Relaxed surfaces of BiNiO3 (R3)

Miller indices refer to the conventional cell with roughly a = 5.5 Å, c = 13.2 Å. A slab's termination, or an adsorbate's site, needn't be the most stable one. Unless it was free, the lattice is the bulk crystal's, which may come from another functional.

A (0001) slab (12 Bi, 12 Ni and 36 O atoms), relaxed in r2SCAN with the first 20 atoms held:
60
Lattice="5.454 0 0 -0.0071 9.4525 0 0 0 26.9894" pbc="T T F"
Bi 5.45 3.152 11.654
Bi 2.719 7.878 11.654
O 4.02 0.423 12.099
O 1.074 1.031 12.101
O 3.072 3.279 12.102
O 1.29 5.149 12.099
O 3.797 5.758 12.101
O 0.342 8.006 12.102
Ni 2.724 1.577 13.04
Ni 5.447 6.303 13.04
Bi 5.451 0.002 13.895
Bi 2.721 4.729 13.895
O 2.391 0.034 14.358
O 4.226 2.059 14.359
O 1.55 2.636 14.359
O 5.114 4.76 14.358
O 1.496 6.786 14.359
O 4.274 7.362 14.359
Ni 5.447 3.154 15.335
Ni 2.716 7.88 15.335
Bi 2.702 4.724 6.854
Bi 5.426 9.45 6.854
O 0.953 1.689 7.68
O 3.671 3.034 7.675
O 0.749 4.72 7.681
O 3.676 6.415 7.68
O 0.941 7.76 7.675
O 3.473 9.446 7.681
Ni 5.439 3.153 8.653
Ni 2.709 7.879 8.653
Bi 2.709 1.581 9.099
Bi 5.432 6.307 9.099
O 4.951 1.64 9.964
O 1.564 3.475 9.964
O 4.385 4.334 9.97
O 2.22 6.366 9.964
O 4.287 8.201 9.964
O 1.655 9.06 9.97
Ni 5.45 0.003 10.897
Ni 2.719 4.729 10.897
Bi 2.718 1.584 16.038
Bi 5.441 6.31 16.038
O 4.002 3.574 16.54
O 1.272 8.3 16.54
O 0.36 1.686 16.552
O 1.091 4.188 16.551
O 3.083 6.413 16.552
O 3.814 8.915 16.551
Ni 0.032 0.018 17.612
Ni 2.755 4.744 17.612
Bi 0.029 3.199 18.295
Bi 2.752 7.925 18.295
O 1.587 0.396 18.74
O 4.311 5.122 18.74
O 4.427 1.101 18.815
O 2.284 3.288 18.803
O 1.696 5.827 18.815
O 5.008 8.014 18.803
Ni 2.807 1.639 19.121
Ni 0.076 6.366 19.121

A (0001) slab (12 Bi, 12 Ni and 36 O atoms, net moment 0.2 μB), relaxed in r2SCAN with the first 24 atoms held:
60
Lattice="5.454 0 0 -0.0071 9.4525 0 0 0 26.877" pbc="T T F"
Ni 2.726 4.725 10.799
Ni -0.004 9.451 10.799
Bi 0 3.151 11.654
Bi 2.723 7.877 11.654
O 1.505 0.481 12.118
O 4.283 1.058 12.118
O 2.393 3.182 12.117
O 4.229 5.208 12.118
O 1.553 5.784 12.118
O 5.117 7.908 12.117
Ni 2.726 1.576 13.094
Ni -0.005 6.302 13.094
Bi 0.001 0 13.837
Bi 2.724 4.726 13.837
O 3.077 0.127 14.285
O 1.295 1.997 14.282
O 3.802 2.605 14.284
O 0.346 4.854 14.285
O 4.018 6.723 14.282
O 1.072 7.332 14.284
Ni -0.002 3.151 15.223
Ni 2.721 7.877 15.223
Bi 2.725 1.576 16.078
Bi -0.005 6.303 16.078
Bi 2.726 4.738 6.938
Bi -0.005 9.45 6.956
O 4.525 1.78 7.694
O 1.666 3.025 7.687
O 4.727 4.666 7.68
O 1.785 6.519 7.693
O 4.368 7.753 7.7
O 2.011 9.371 7.702
Ni 0.011 3.15 8.698
Ni 2.72 7.881 8.708
Bi 2.729 1.588 9.215
Bi 5.449 6.291 9.211
O 0.49 1.73 9.892
O 3.997 3.448 9.884
O 0.991 4.269 9.881
O 3.204 6.471 9.882
O 1.257 8.158 9.882
O 3.695 9.005 9.884
O 5.102 1.611 16.596
O 1.501 3.618 16.594
O 4.29 4.222 16.597
O 2.372 6.337 16.596
O 4.224 8.344 16.595
O 1.559 8.948 16.598
Ni 5.45 0.002 17.626
Ni 2.72 4.728 17.626
Bi 5.448 3.153 18.264
Bi 2.717 7.88 18.264
O 4.007 0.382 18.764
O 1.044 1.059 18.77
O 3.11 3.289 18.769
O 1.277 5.108 18.764
O 3.769 5.784 18.769
O 0.379 8.016 18.77
Ni 2.721 1.577 18.994
Ni 5.445 6.303 18.993

A (01-12) slab (12 Bi, 12 Ni and 36 O atoms), relaxed in r2SCAN with the first 20 atoms held:
60
Lattice="5.4309 0 0 -0.0037 10.9166 0 0 0 24.2769" pbc="T T F"
O 3.57 3.809 11.077
O 0.798 4.286 11.079
O 3.568 9.268 11.077
O 0.796 9.745 11.079
Ni 5.135 2.729 11.226
Ni 2.487 5.457 11.178
Ni 5.133 8.188 11.226
Ni 2.485 10.915 11.178
O 1.131 1.502 11.547
O 1.129 6.96 11.547
O 3.921 1.299 11.574
O 3.919 6.757 11.574
Bi 0.013 0 12.94
Bi 0.011 5.458 12.94
Bi 2.704 2.729 12.957
Bi 2.702 8.187 12.957
O 5.005 3.082 13.095
O 5.003 8.54 13.095
O 2.307 5.123 13.2
O 2.305 10.581 13.2
O 1.012 1.134 7.295
O 3.692 1.511 7.32
O 1.011 6.592 7.295
O 3.69 6.969 7.32
Ni 2.555 0.018 7.421
Ni 5.315 2.705 7.395
Ni 2.553 5.476 7.421
Ni 5.313 8.164 7.395
O 3.953 4.2 7.646
O 3.951 9.659 7.646
O 1.303 4.026 7.661
O 1.301 9.484 7.661
Bi 0.011 0.037 8.934
Bi 2.763 2.682 8.929
Bi 0.009 5.496 8.933
Bi 2.761 8.14 8.929
O 2.377 0.354 9.342
O 2.376 5.813 9.342
O 5.062 2.393 9.383
O 5.06 7.852 9.383
O 0.843 0.965 15.002
O 3.468 1.632 14.975
Ni 5.283 2.719 15.046
O 0.841 6.423 15.002
O 3.466 7.091 14.975
Ni 5.281 8.178 15.046
Ni 2.477 5.452 15.117
Ni 2.475 10.911 15.117
O 1.385 3.928 15.505
O 4.01 4.342 15.475
O 1.383 9.386 15.505
O 4.008 9.8 15.475
Bi 0.111 0.056 16.843
Bi 2.905 2.663 16.823
Bi 0.109 5.514 16.843
Bi 2.903 8.121 16.823
O 2.381 0.428 16.965
O 5.082 2.251 17.002
O 2.379 5.886 16.965
O 5.08 7.709 17.002
